Relaxed structures from a DFT study of an adlayer of Cp on Al-terminated γ-TiAl(110)

They can include metastable forms and reference structures, such as a clean host or a free molecule. Learned potentials proposed many of the starting structures, and made any amorphous part.

A slab (Al48C25H25Ti36), relaxed in rev-vdW-DF2 with the first 48 atoms held:
134
Lattice="12.1905 0 0 -4.0635 11.2331 0 0 0 27.5" pbc="T T F"
Al 0 1.404 6
Al 4.064 1.404 6
Al 8.127 1.404 6
Al 0 4.212 6
Al 4.064 4.212 6
Al 8.127 4.212 6
Al 0 7.021 6
Al 4.064 7.021 6
Al 8.127 7.021 6
Al 0 9.829 6
Al 4.064 9.829 6
Al 8.127 9.829 6
Ti 2.032 0 7.404
Ti 6.095 0 7.404
Ti 10.159 0 7.404
Ti 2.032 2.808 7.404
Ti 6.095 2.808 7.404
Ti 10.159 2.808 7.404
Ti -2.032 5.617 7.404
Ti 2.032 5.617 7.404
Ti 6.095 5.617 7.404
Ti -2.032 8.425 7.404
Ti 2.032 8.425 7.404
Ti 6.095 8.425 7.404
Al 0 1.404 8.808
Al 4.064 1.404 8.808
Al 8.127 1.404 8.808
Al 0 4.212 8.808
Al 4.064 4.212 8.808
Al 8.127 4.212 8.808
Al 0 7.021 8.808
Al 4.064 7.021 8.808
Al 8.127 7.021 8.808
Al 0 9.829 8.808
Al 4.064 9.829 8.808
Al 8.127 9.829 8.808
Ti 2.032 0 10.212
Ti 6.095 0 10.212
Ti 10.159 0 10.212
Ti 2.032 2.808 10.212
Ti 6.095 2.808 10.212
Ti 10.159 2.808 10.212
Ti -2.032 5.617 10.212
Ti 2.032 5.617 10.212
Ti 6.095 5.617 10.212
Ti -2.032 8.425 10.212
Ti 2.032 8.425 10.212
Ti 6.095 8.425 10.212
Al -0.003 1.42 11.623
Al 4.045 1.378 11.605
Al 8.139 1.437 11.639
Al 0.012 4.203 11.614
Al 4.054 4.204 11.6
Al -0.001 7.028 11.629
Al 4.065 7.046 11.616
Al 8.121 6.979 11.634
Al -0.015 9.818 11.621
Al 8.101 9.822 11.635
Al 4.084 9.857 11.62
Al 8.122 4.229 11.708
Ti 6.073 0.006 13.019
Ti 10.168 0.065 13.047
Ti 2.107 2.775 13.023
Ti 6.005 2.764 12.973
Ti 2.062 5.64 12.976
Ti -2.097 8.409 13.024
Ti 6.08 8.42 13.041
Ti 2.059 8.474 13.014
Ti -2.083 11.177 13.004
Ti 10.194 2.891 13.144
Ti -1.949 5.619 13.102
Ti 5.965 5.612 13.082
Al 0.077 1.408 14.305
Al 8.043 6.817 14.331
Al 4.089 9.882 14.314
Al 8.07 1.45 14.415
Al 0.26 4.205 14.371
Al 0.227 7.073 14.394
Al 4.095 1.37 14.496
Al 4.035 4.212 14.482
Al 4.076 7.05 14.548
Al 0.056 9.822 14.452
Al 8.162 9.788 14.628
Al 7.014 4.168 15.005
C 10.403 4.476 15.147
H 9.682 3.615 15.224
C 9.802 5.895 15.297
H 8.964 5.829 16.044
C -1.255 6.675 15.961
C -0.744 4.429 16.263
H -1.508 7.642 16.405
H -1.562 9.784 16.442
H 6.433 9.929 16.351
H 7.092 1.139 16.506
H 2.117 4.972 16.461
H 2.613 7.625 16.532
C -0.616 10.312 16.542
H 2.651 1.178 16.627
C 3.368 6.842 16.631
C 3.528 0.528 16.664
C 7.793 1.943 16.747
C 3.067 5.433 16.718
C -0.509 5.715 16.727
C 7.47 9.76 16.671
H -0.463 3.51 16.777
C 7.366 3.342 16.934
H 7.44 7.51 16.932
C 0.556 9.781 17.147
H 6.307 3.536 17.156
C 7.87 8.47 17.224
C 4.74 0.813 17.337
C 4.159 4.796 17.325
C 4.648 7.027 17.256
H 0.787 8.721 17.251
H -0.062 0.6 17.362
C 8.995 1.767 17.436
H 5.15 7.983 17.394
H 9.571 0.842 17.481
H 0.225 5.969 17.496
C 8.164 10.753 17.479
H 5.093 1.803 17.614
H 4.193 3.737 17.583
C 5.136 5.783 17.647
C 1.359 10.842 17.594
C 8.364 3.93 17.803
C 9.343 2.989 18.074
H 6.088 5.607 18.143
H 2.337 10.747 18.063
H 8.351 4.956 18.172
C 8.802 8.686 18.222
C -3.215 10.101 18.385
H 10.233 3.154 18.678
H 9.321 7.918 18.796
H -2.525 10.573 19.084

A slab (Al48C25H25Ti36), relaxed in rev-vdW-DF2 with the first 48 atoms held:
134
Lattice="12.1905 0 0 -4.0635 11.2331 0 0 0 27.5" pbc="T T F"
Al 0 1.404 6
Al 4.064 1.404 6
Al 8.127 1.404 6
Al 0 4.212 6
Al 4.064 4.212 6
Al 8.127 4.212 6
Al 0 7.021 6
Al 4.064 7.021 6
Al 8.127 7.021 6
Al 0 9.829 6
Al 4.064 9.829 6
Al 8.127 9.829 6
Ti 2.032 0 7.404
Ti 6.095 0 7.404
Ti 10.159 0 7.404
Ti 2.032 2.808 7.404
Ti 6.095 2.808 7.404
Ti 10.159 2.808 7.404
Ti -2.032 5.617 7.404
Ti 2.032 5.617 7.404
Ti 6.095 5.617 7.404
Ti -2.032 8.425 7.404
Ti 2.032 8.425 7.404
Ti 6.095 8.425 7.404
Al 0 1.404 8.808
Al 4.064 1.404 8.808
Al 8.127 1.404 8.808
Al 0 4.212 8.808
Al 4.064 4.212 8.808
Al 8.127 4.212 8.808
Al 0 7.021 8.808
Al 4.064 7.021 8.808
Al 8.127 7.021 8.808
Al 0 9.829 8.808
Al 4.064 9.829 8.808
Al 8.127 9.829 8.808
Ti 2.032 0 10.212
Ti 6.095 0 10.212
Ti 10.159 0 10.212
Ti 2.032 2.808 10.212
Ti 6.095 2.808 10.212
Ti 10.159 2.808 10.212
Ti -2.032 5.617 10.212
Ti 2.032 5.617 10.212
Ti 6.095 5.617 10.212
Ti -2.032 8.425 10.212
Ti 2.032 8.425 10.212
Ti 6.095 8.425 10.212
Al 0.002 1.405 11.613
Al 4.063 1.409 11.619
Al 8.123 1.404 11.628
Al -0.004 4.214 11.63
Al 4.062 4.213 11.635
Al 8.119 4.216 11.628
Al -0.01 7.02 11.613
Al 4.066 7.026 11.63
Al 8.119 7.021 11.633
Al -0.01 9.823 11.633
Al 4.065 9.82 11.624
Al 8.121 9.831 11.634
Ti 2.021 0.01 13.019
Ti 6.081 0.004 13.009
Ti 10.153 0 13.024
Ti 2.038 2.801 13.037
Ti 6.064 2.814 13.015
Ti 10.154 2.812 13.009
Ti 2.008 5.621 13.013
Ti 10.115 5.625 13.019
Ti -2.068 8.422 13.047
Ti 2.002 8.413 13.025
Ti 6.09 5.617 13.056
Ti 6.095 8.417 13.062
Al 0.008 1.42 14.303
Al 4.038 9.837 14.322
Al 4.122 1.389 14.413
Al -0.001 7.019 14.358
Al 4.094 7.009 14.445
Al 8.188 1.392 14.46
Al 0.123 4.198 14.545
Al 4.186 4.197 14.549
Al 8.236 4.211 14.517
Al 8.205 7.037 14.5
Al 0.08 9.816 14.52
Al 8.234 9.865 14.538
H 1.984 5.981 15.939
H 5.97 8.159 16.045
H 6.576 1.66 16.28
H -1.293 3.868 16.333
H -1.514 6.495 16.325
C 2.971 5.826 16.367
C 6.953 8.386 16.445
H 2.383 0.683 16.454
C 7.544 2.118 16.485
C 7.716 3.563 16.638
H 6.878 4.261 16.568
C -0.441 4.519 16.572
H -1.103 9.307 16.61
C -0.344 10.094 16.602
H 6.865 10.61 16.624
C 3.361 0.27 16.697
H 2.95 3.628 16.679
C 3.553 4.538 16.655
C 7.468 9.701 16.671
C -0.686 5.948 16.777
C 3.791 6.819 16.948
C 7.899 7.449 16.932
H 7.722 6.38 17.046
H 3.56 7.884 16.99
C 8.595 1.499 17.213
H 8.75 0.423 17.302
C 4.412 0.935 17.342
C 0.931 9.963 17.255
H 1.478 9.028 17.371
C 8.696 9.546 17.391
C 8.843 3.749 17.478
C 4.678 4.787 17.509
C 8.963 8.187 17.534
H 4.441 1.997 17.58
C 0.464 4.125 17.623
C 4.834 6.16 17.663
C 1.351 11.215 17.681
C 9.399 2.496 17.788
H 0.831 3.111 17.782
H 9.236 4.708 17.812
H -2.878 10.36 17.766
C 0.088 6.365 17.858
H 5.302 4.025 17.972
H -2.365 7.754 18.034
H 6.351 0.205 18.186
H 5.612 6.656 18.238
H 0.142 7.379 18.253
H 10.305 2.332 18.368
C 0.797 5.242 18.375
H 1.506 5.27 19.201

A slab (Al48C25H25Ti36), relaxed in rev-vdW-DF2 with the first 48 atoms held:
134
Lattice="12.1905 0 0 -4.0635 11.2331 0 0 0 27.5" pbc="T T F"
Al 0 1.404 6
Al 4.064 1.404 6
Al 8.127 1.404 6
Al 0 4.212 6
Al 4.064 4.212 6
Al 8.127 4.212 6
Al 0 7.021 6
Al 4.064 7.021 6
Al 8.127 7.021 6
Al 0 9.829 6
Al 4.064 9.829 6
Al 8.127 9.829 6
Ti 2.032 0 7.404
Ti 6.095 0 7.404
Ti 10.159 0 7.404
Ti 2.032 2.808 7.404
Ti 6.095 2.808 7.404
Ti 10.159 2.808 7.404
Ti -2.032 5.617 7.404
Ti 2.032 5.617 7.404
Ti 6.095 5.617 7.404
Ti -2.032 8.425 7.404
Ti 2.032 8.425 7.404
Ti 6.095 8.425 7.404
Al 0 1.404 8.808
Al 4.064 1.404 8.808
Al 8.127 1.404 8.808
Al 0 4.212 8.808
Al 4.064 4.212 8.808
Al 8.127 4.212 8.808
Al 0 7.021 8.808
Al 4.064 7.021 8.808
Al 8.127 7.021 8.808
Al 0 9.829 8.808
Al 4.064 9.829 8.808
Al 8.127 9.829 8.808
Ti 2.032 0 10.212
Ti 6.095 0 10.212
Ti 10.159 0 10.212
Ti 2.032 2.808 10.212
Ti 6.095 2.808 10.212
Ti 10.159 2.808 10.212
Ti -2.032 5.617 10.212
Ti 2.032 5.617 10.212
Ti 6.095 5.617 10.212
Ti -2.032 8.425 10.212
Ti 2.032 8.425 10.212
Ti 6.095 8.425 10.212
Al 0.006 1.387 11.621
Al 4.069 1.385 11.633
Al 8.114 1.443 11.628
Al 0.009 4.194 11.634
Al 4.065 4.186 11.613
Al 8.125 4.253 11.642
Al 0.003 7.03 11.611
Al 4.06 7.022 11.593
Al 8.127 9.81 11.637
Al 4.054 9.854 11.59
Al 8.117 7 11.69
Al -0.016 9.804 11.654
Ti 6.118 0.045 13.014
Ti 10.105 0.055 13.011
Ti 2.087 2.739 13.028
Ti 10.127 2.835 13.025
Ti 2.067 5.581 12.963
Ti 2.1 8.438 13.008
Ti 6.033 8.461 12.951
Ti -2.061 11.147 13.034
Ti 6.053 2.853 13.082
Ti -1.942 5.615 13.1
Ti 5.972 5.623 13.083
Ti -2.089 8.326 13.191
Al 0.001 1.366 14.311
Al 0.25 7.009 14.343
Al 4.052 9.844 14.298
Al 0.268 4.123 14.414
Al 8.046 4.398 14.365
Al 0.167 9.813 14.45
Al 8.011 9.827 14.421
Al 4.163 1.38 14.474
Al 4.045 7.042 14.466
Al 8.179 1.487 14.584
Al 4.076 4.222 14.648
Al 7.131 7.111 14.957
C -1.765 6.721 15.144
C 9.815 5.305 15.285
H -2.489 7.584 15.258
C -1.244 4.514 15.93
H 8.982 5.359 16.038
H 2.083 6.318 16.134
H 2.285 0.806 16.3
H 10.713 3.527 16.337
C -0.71 6.751 16.253
H -1.361 9.451 16.414
C -0.538 10.164 16.485
C 3.245 0.36 16.557
H 7.097 0.738 16.579
C 2.991 5.993 16.634
H 5.961 9.32 16.637
C 7.903 1.479 16.662
H 2.697 3.782 16.683
C 3.422 4.603 16.748
C -0.477 5.452 16.693
H 6.668 3.376 16.791
H -0.458 7.64 16.825
C 7.287 7.515 17.006
C 6.92 8.933 16.976
C 7.579 2.845 17.064
H 9.638 0.185 17.313
C 4.267 0.954 17.316
H 6.527 6.761 17.252
C 0.654 9.952 17.261
C 9.133 1.147 17.358
H 1.147 8.992 17.422
H 0.262 5.182 17.45
C 3.793 6.78 17.466
C 7.974 9.67 17.498
H 4.333 2.008 17.566
H 3.717 7.861 17.59
H 8.006 10.755 17.599
C 8.576 7.472 17.679
C 1.107 11.178 17.738
C 4.463 4.615 17.75
C 8.587 3.303 17.896
H 9.121 6.564 17.934
C 8.986 8.758 17.953
C 9.548 2.253 18.075
H 4.988 3.747 18.142
C 4.689 5.917 18.164
H 6.062 0.106 18.34
H 8.645 4.295 18.345
H -2.281 9.046 18.45
H 10.454 2.323 18.679
H 5.411 6.227 18.917

A slab (Al48C25H25Ti36), relaxed in rev-vdW-DF2 with the first 48 atoms held:
134
Lattice="12.1905 0 0 -4.0635 11.2331 0 0 0 27.5" pbc="T T F"
Al 0 1.404 6
Al 4.064 1.404 6
Al 8.127 1.404 6
Al 0 4.212 6
Al 4.064 4.212 6
Al 8.127 4.212 6
Al 0 7.021 6
Al 4.064 7.021 6
Al 8.127 7.021 6
Al 0 9.829 6
Al 4.064 9.829 6
Al 8.127 9.829 6
Ti 2.032 0 7.404
Ti 6.095 0 7.404
Ti 10.159 0 7.404
Ti 2.032 2.808 7.404
Ti 6.095 2.808 7.404
Ti 10.159 2.808 7.404
Ti -2.032 5.617 7.404
Ti 2.032 5.617 7.404
Ti 6.095 5.617 7.404
Ti -2.032 8.425 7.404
Ti 2.032 8.425 7.404
Ti 6.095 8.425 7.404
Al 0 1.404 8.808
Al 4.064 1.404 8.808
Al 8.127 1.404 8.808
Al 0 4.212 8.808
Al 4.064 4.212 8.808
Al 8.127 4.212 8.808
Al 0 7.021 8.808
Al 4.064 7.021 8.808
Al 8.127 7.021 8.808
Al 0 9.829 8.808
Al 4.064 9.829 8.808
Al 8.127 9.829 8.808
Ti 2.032 0 10.212
Ti 6.095 0 10.212
Ti 10.159 0 10.212
Ti 2.032 2.808 10.212
Ti 6.095 2.808 10.212
Ti 10.159 2.808 10.212
Ti -2.032 5.617 10.212
Ti 2.032 5.617 10.212
Ti 6.095 5.617 10.212
Ti -2.032 8.425 10.212
Ti 2.032 8.425 10.212
Ti 6.095 8.425 10.212
Al 0.005 1.401 11.628
Al 4.061 1.41 11.642
Al 8.117 1.403 11.631
Al -0.005 4.208 11.625
Al 4.063 4.207 11.63
Al 8.125 4.216 11.618
Al -0.01 7.024 11.623
Al 4.058 7.02 11.623
Al 8.126 7.021 11.626
Al -0.007 9.833 11.639
Al 4.052 9.82 11.608
Al 8.131 9.837 11.627
Ti 6.069 0.005 13.046
Ti 6.085 2.82 13.046
Ti 10.144 2.823 13.001
Ti 2.002 5.608 12.984
Ti 6.11 5.607 13.027
Ti 10.115 5.628 13.008
Ti -2.047 8.432 13.037
Ti 2.005 8.417 13.044
Ti 6.079 8.416 12.991
Ti 6.077 11.222 12.998
Ti 2.022 0.001 13.075
Ti 2.033 2.81 13.052
Al -0.051 1.42 14.341
Al 4.061 9.804 14.281
Al 8.181 4.204 14.408
Al 4.167 1.433 14.524
Al 8.225 1.389 14.517
Al 0.065 4.202 14.492
Al 4.143 4.233 14.488
Al 0.081 7.005 14.487
Al 4.162 7.031 14.481
Al 8.236 7.022 14.549
Al 0.091 9.823 14.506
Al 8.146 9.826 14.451
H 6.258 9.302 16.135
H -2.178 11.208 16.067
H -1.503 4.406 16.28
H 2.584 6.954 16.331
C 2.901 0.005 16.45
H 2.611 4.34 16.389
H -1.394 7.015 16.375
C -0.582 4.933 16.546
C 3.497 6.39 16.533
H 6.87 6.755 16.541
C 7.223 8.961 16.506
H 7.172 0.664 16.597
C 7.938 1.443 16.613
H 6.645 3.302 16.577
C 3.52 4.923 16.552
C -0.519 6.398 16.601
C 7.608 7.558 16.615
C -0.335 10.106 16.715
C 3.607 1.172 16.832
C 7.604 2.846 16.811
H -0.725 9.092 16.789
H 3.156 2.161 16.911
C 9.223 1.247 17.237
H 9.746 0.293 17.302
C 8.117 9.71 17.3
C 0.856 10.596 17.347
C 4.839 0.748 17.429
C 4.516 6.827 17.413
H 8.086 10.791 17.441
C 8.674 3.453 17.47
C 0.338 4.452 17.516
C 4.551 4.55 17.453
C 8.706 7.519 17.528
C 0.42 6.724 17.616
H 4.763 7.867 17.626
C 9.669 2.463 17.731
H 0.548 3.4 17.714
H 4.817 3.531 17.724
H 1.693 9.985 17.684
H 8.73 4.502 17.756
H 5.588 1.403 17.864
C 5.177 5.704 17.945
H 9.211 6.618 17.87
H 0.696 7.731 17.926
C -3.158 8.821 17.912
H 10.614 2.64 18.238
C 0.951 5.542 18.15
H 6.032 5.727 18.618
H -2.343 9.109 18.573
H 1.742 5.482 18.897

A slab (Al48C35H35Ti36), relaxed in rev-vdW-DF2 with the first 48 atoms held:
154
Lattice="12.1905 0 0 -4.0635 11.2331 0 0 0 27.5" pbc="T T F"
Al 0 1.404 6
Al 4.064 1.404 6
Al 8.127 1.404 6
Al 0 4.212 6
Al 4.064 4.212 6
Al 8.127 4.212 6
Al 0 7.021 6
Al 4.064 7.021 6
Al 8.127 7.021 6
Al 0 9.829 6
Al 4.064 9.829 6
Al 8.127 9.829 6
Ti 2.032 0 7.404
Ti 6.095 0 7.404
Ti 10.159 0 7.404
Ti 2.032 2.808 7.404
Ti 6.095 2.808 7.404
Ti 10.159 2.808 7.404
Ti -2.032 5.617 7.404
Ti 2.032 5.617 7.404
Ti 6.095 5.617 7.404
Ti -2.032 8.425 7.404
Ti 2.032 8.425 7.404
Ti 6.095 8.425 7.404
Al 0 1.404 8.808
Al 4.064 1.404 8.808
Al 8.127 1.404 8.808
Al 0 4.212 8.808
Al 4.064 4.212 8.808
Al 8.127 4.212 8.808
Al 0 7.021 8.808
Al 4.064 7.021 8.808
Al 8.127 7.021 8.808
Al 0 9.829 8.808
Al 4.064 9.829 8.808
Al 8.127 9.829 8.808
Ti 2.032 0 10.212
Ti 6.095 0 10.212
Ti 10.159 0 10.212
Ti 2.032 2.808 10.212
Ti 6.095 2.808 10.212
Ti 10.159 2.808 10.212
Ti -2.032 5.617 10.212
Ti 2.032 5.617 10.212
Ti 6.095 5.617 10.212
Ti -2.032 8.425 10.212
Ti 2.032 8.425 10.212
Ti 6.095 8.425 10.212
Al 8.101 1.317 11.533
Al 8.119 4.221 11.521
Al 8.154 7.061 11.579
Al 4.094 9.791 11.568
Al 8.154 9.905 11.633
Al 4.066 1.398 11.677
Al -0.012 1.456 11.71
Al 4.103 4.232 11.713
Al -0.041 4.264 11.67
Al 4.131 6.971 11.661
Al -0.045 9.803 11.706
Al -0.044 7.033 11.757
Ti 6.218 2.707 12.853
Ti 9.882 2.752 12.946
Ti 2.196 8.357 12.919
Ti 10.074 0.022 13.015
Ti 6.26 5.62 12.957
Ti 6.19 8.45 12.979
Ti 2.068 11.05 12.991
Ti 2.049 0.177 13.141
Ti 1.99 2.994 13.073
Ti 9.962 5.596 13.051
Ti 2.071 5.742 13.222
Ti -2.175 8.481 13.177
Al -0.479 4.025 14.322
Al 8.01 9.965 14.335
Al 4.259 9.763 14.374
Al 7.949 1.336 14.498
Al 7.992 4.121 14.467
Al 4.594 1.353 14.572
Al 4.993 4.19 14.723
Al 4.851 6.958 14.698
Al 8.069 6.966 14.79
C 2.028 1.841 14.939
H 1.234 9.637 14.903
C 2.283 4.188 14.991
Al -1.001 6.867 15.033
C 2.193 7.552 15.003
C 2.22 9.115 14.993
C 1.19 3.131 15.081
H 1.484 0.908 15.239
Al 10.808 1.329 15.166
Al -1.331 9.715 15.336
H 1.915 5.175 15.351
H 1.22 7.188 15.408
C 3.248 2.124 15.824
C 3.423 3.655 15.845
C 3.3 7.207 16.017
H 0.721 3.124 16.086
C 2.995 9.509 16.211
C 8.075 3.342 16.609
H 3.182 6.274 16.576
H 5.993 8.339 16.594
H 3.016 10.51 16.629
C 7.925 1.889 16.676
H 9.034 3.852 16.697
H 3.179 1.67 16.821
H 8.634 8.204 16.775
C 3.545 8.401 16.8
H 8.743 1.209 16.928
H 3.407 4.068 16.87
H 6.774 10.122 16.867
H 0.141 1.116 17.044
C 6.841 3.91 17.008
H -1.358 4.356 17.003
C 7.979 7.335 16.959
H 6.624 4.973 17.07
C -0.624 6.498 17.072
C 11.234 1.109 17.187
C 6.612 1.654 17.177
C 6.565 7.639 17.199
C -0.573 5.05 17.296
H -1.574 6.983 17.339
H 6.172 0.69 17.414
C 5.954 2.869 17.352
C -1.206 9.857 17.409
C 6.589 11.012 17.461
H -1.266 8.775 17.592
H 4.943 2.989 17.724
H 4.154 8.443 17.701
H 1.026 10.153 17.716
C 0.565 7.016 17.757
H 0.83 8.065 17.851
C 0.016 10.499 17.924
C 0.579 4.742 17.985
H -3.354 10.323 17.973
C -2.306 10.605 18.032
C 8.359 6.496 18.104
C 10.764 1.935 18.314
H 0.916 3.747 18.279
C 1.279 5.964 18.272
H 9.341 6.08 18.309
C 6.14 6.982 18.335
H 11.034 2.968 18.5
C 5.814 11.077 18.591
C 3.721 0.322 18.722
H 5.13 6.964 18.746
C 2.282 0.391 18.787
H 2.216 6.035 18.825
C 7.264 6.299 18.908
H 5.253 10.252 19.029
C 9.959 1.18 19.125
H 4.406 0.996 19.237
H 1.708 1.108 19.375
H 7.237 5.687 19.808
H 9.452 1.531 20.022

A slab (Al48C35H35Ti36), relaxed in rev-vdW-DF2 with the first 48 atoms held:
154
Lattice="12.1905 0 0 -4.0635 11.2331 0 0 0 27.5" pbc="T T F"
Al 0 1.404 6
Al 4.064 1.404 6
Al 8.127 1.404 6
Al 0 4.212 6
Al 4.064 4.212 6
Al 8.127 4.212 6
Al 0 7.021 6
Al 4.064 7.021 6
Al 8.127 7.021 6
Al 0 9.829 6
Al 4.064 9.829 6
Al 8.127 9.829 6
Ti 2.032 0 7.404
Ti 6.095 0 7.404
Ti 10.159 0 7.404
Ti 2.032 2.808 7.404
Ti 6.095 2.808 7.404
Ti 10.159 2.808 7.404
Ti -2.032 5.617 7.404
Ti 2.032 5.617 7.404
Ti 6.095 5.617 7.404
Ti -2.032 8.425 7.404
Ti 2.032 8.425 7.404
Ti 6.095 8.425 7.404
Al 0 1.404 8.808
Al 4.064 1.404 8.808
Al 8.127 1.404 8.808
Al 0 4.212 8.808
Al 4.064 4.212 8.808
Al 8.127 4.212 8.808
Al 0 7.021 8.808
Al 4.064 7.021 8.808
Al 8.127 7.021 8.808
Al 0 9.829 8.808
Al 4.064 9.829 8.808
Al 8.127 9.829 8.808
Ti 2.032 0 10.212
Ti 6.095 0 10.212
Ti 10.159 0 10.212
Ti 2.032 2.808 10.212
Ti 6.095 2.808 10.212
Ti 10.159 2.808 10.212
Ti -2.032 5.617 10.212
Ti 2.032 5.617 10.212
Ti 6.095 5.617 10.212
Ti -2.032 8.425 10.212
Ti 2.032 8.425 10.212
Ti 6.095 8.425 10.212
Al 4.052 1.401 11.617
Al 8.097 1.364 11.585
Al 8.119 4.205 11.589
Al 4.086 6.993 11.648
Al 8.158 7.045 11.611
Al 4.065 9.803 11.58
Al 8.158 9.862 11.635
Al 0.014 1.429 11.72
Al 0.002 4.223 11.654
Al 4.058 4.262 11.663
Al -0.024 7.032 11.691
Al -0.028 9.824 11.664
Ti 2.129 8.414 12.899
Ti 10.026 2.738 12.993
Ti 6.151 2.763 12.997
Ti 6.198 5.633 13.006
Ti 10.082 5.584 13.009
Ti 6.12 8.409 12.983
Ti 2.025 11.173 12.999
Ti 6.002 11.187 13.004
Ti 2.098 0.085 13.124
Ti 2.063 2.935 13.071
Ti 2.015 5.829 13.203
Ti -2.041 8.457 13.173
Al -0.271 4.026 14.326
Al 8.042 9.886 14.292
Al 4.237 1.458 14.391
Al 4.362 4.298 14.391
Al 8.143 7.016 14.387
Al 4.174 9.744 14.385
Al 8.03 1.326 14.507
Al 8.074 4.185 14.49
H 1.113 9.341 14.709
C 2.305 7.403 14.944
C 2.121 1.76 15.047
C 2.133 8.941 14.956
H 1.402 0.901 15.085
Al 10.948 1.29 15.096
Al -1.059 6.796 15.142
C 1.488 3.177 15.154
H 1.356 6.878 15.292
Al 5.345 6.934 15.259
Al -1.417 9.675 15.427
C 2.654 3.997 15.704
H 0.731 3.119 15.982
C 3.382 7.221 16.018
H 2.346 4.953 16.136
C 3.06 1.764 16.237
C 2.763 9.464 16.186
C 3.337 3.06 16.603
H 3.318 6.309 16.618
H 6.664 9.972 16.573
H 2.611 10.47 16.569
C 8.746 2.722 16.715
H 9.828 2.693 16.735
C 7.958 3.9 16.715
H 0.366 0.702 16.832
H 3.322 0.886 16.825
C 7.893 1.592 16.805
C 3.422 8.437 16.813
C 6.601 3.478 16.943
H 8.335 4.899 16.943
H 8.404 8.089 16.904
C 11.479 0.832 17.046
C 6.558 2.096 16.998
H 5.777 4.174 17.05
H 5.821 8.348 16.993
H 8.254 0.597 17.068
H 5.672 1.48 17.142
C -0.805 6.41 17.191
C 6.273 7.357 17.151
H -1.462 4.252 17.311
C 6.687 10.797 17.28
H 3.988 3.343 17.429
C 7.715 7.406 17.404
C -0.673 4.977 17.475
H -1.773 6.854 17.472
C -1.281 9.81 17.525
H -1.351 8.718 17.634
C 0.42 7.009 17.742
H 0.981 10.079 17.724
H 0.661 8.065 17.753
H 3.957 8.54 17.757
C -0.014 10.38 18.038
C 0.546 4.754 18.076
C 1.218 6.011 18.24
C 5.732 6.555 18.247
C 11.251 1.592 18.285
H -3.378 10.226 18.294
C -2.323 10.489 18.316
H 0.963 3.795 18.384
H 4.678 6.327 18.407
H -0.508 2.558 18.516
C 7.997 6.643 18.523
C 6.062 10.846 18.499
H 2.194 6.147 18.705
H 5.447 10.061 18.939
C 3.761 0.101 18.978
C 6.773 6.101 19.029
H 8.976 6.487 18.976
C 10.442 0.873 19.123
C 2.33 0.168 19.152
H 4.492 0.708 19.514
H 1.807 0.811 19.858
H 6.688 5.433 19.885
H 10.091 1.196 20.102
